Relaxed crystal structures

Mg2Ga (P-62c), relaxed in PBE:
{"group": "P-62c", "cell": {"a": 7.854, "c": 6.831}, "sites": [["Mg", "6g", 0.281, 0, 0], ["Mg", "6h", 0.6283, 0.0192, 0.25], ["Ga", "2b", 0, 0, 0.25], ["Ga", "4f", "1/3", "2/3", 0.0309]]}

MgGa (I41/a), relaxed in PBE:
{"group": "I4_1/a", "origin": 2, "cell": {"a": 10.643, "c": 5.565}, "sites": [["Mg", "16f", 0.0733, 0.8819, 0.1078], ["Ga", "16f", 0.1085, 0.9471, 0.6197]]}

MgGa3 (I4/mmm), relaxed in PBE:
{"group": "I4/mmm", "cell": {"a": 4.182, "c": 8.616}, "sites": [["Mg", "2a", 0, 0, 0], ["Ga", "2b", 0, 0, 0.5], ["Ga", "4d", 0, 0.5, 0.25]]}

MgGa4 (I4/m), relaxed in PBE:
{"group": "I4/m", "cell": {"a": 6.725, "c": 4.194}, "sites": [["Mg", "2a", 0, 0, 0], ["Ga", "8h", 0.1972, 0.399, 0]]}

MgGa (P4/mmm), relaxed in PBE:
{"group": "P4/mmm", "cell": {"a": 3.07, "c": 4.08}, "sites": [["Mg", "1a", 0, 0, 0], ["Ga", "1d", 0.5, 0.5, 0.5]]}

LiGa4 (I4/m), relaxed in PBE:
{"group": "I4/m", "cell": {"a": 6.616, "c": 4.004}, "sites": [["Li", "2a", 0, 0, 0], ["Ga", "8h", 0.2013, 0.3985, 0]]}

MgGa4 (Immm), relaxed in PBE:
{"group": "Immm", "cell": {"a": 3.143, "b": 4.161, "c": 14.568}, "sites": [["Mg", "2a", 0, 0, 0], ["Ga", "4i", 0, 0, 0.2009], ["Ga", "4i", 0, 0, 0.396]]}

MgGa4 (Cmmm), relaxed in PBE:
{"group": "Cmmm", "cell": {"a": 4.226, "b": 20.997, "c": 4.249}, "sites": [["Mg", "4j", 0, 0.0995, 0.5], ["Ga", "2a", 0, 0, 0], ["Ga", "2c", 0.5, 0, 0.5], ["Ga", "4i", 0, 0.2004, 0], ["Ga", "4i", 0, 0.4016, 0], ["Ga", "4j", 0, 0.2995, 0.5]]}
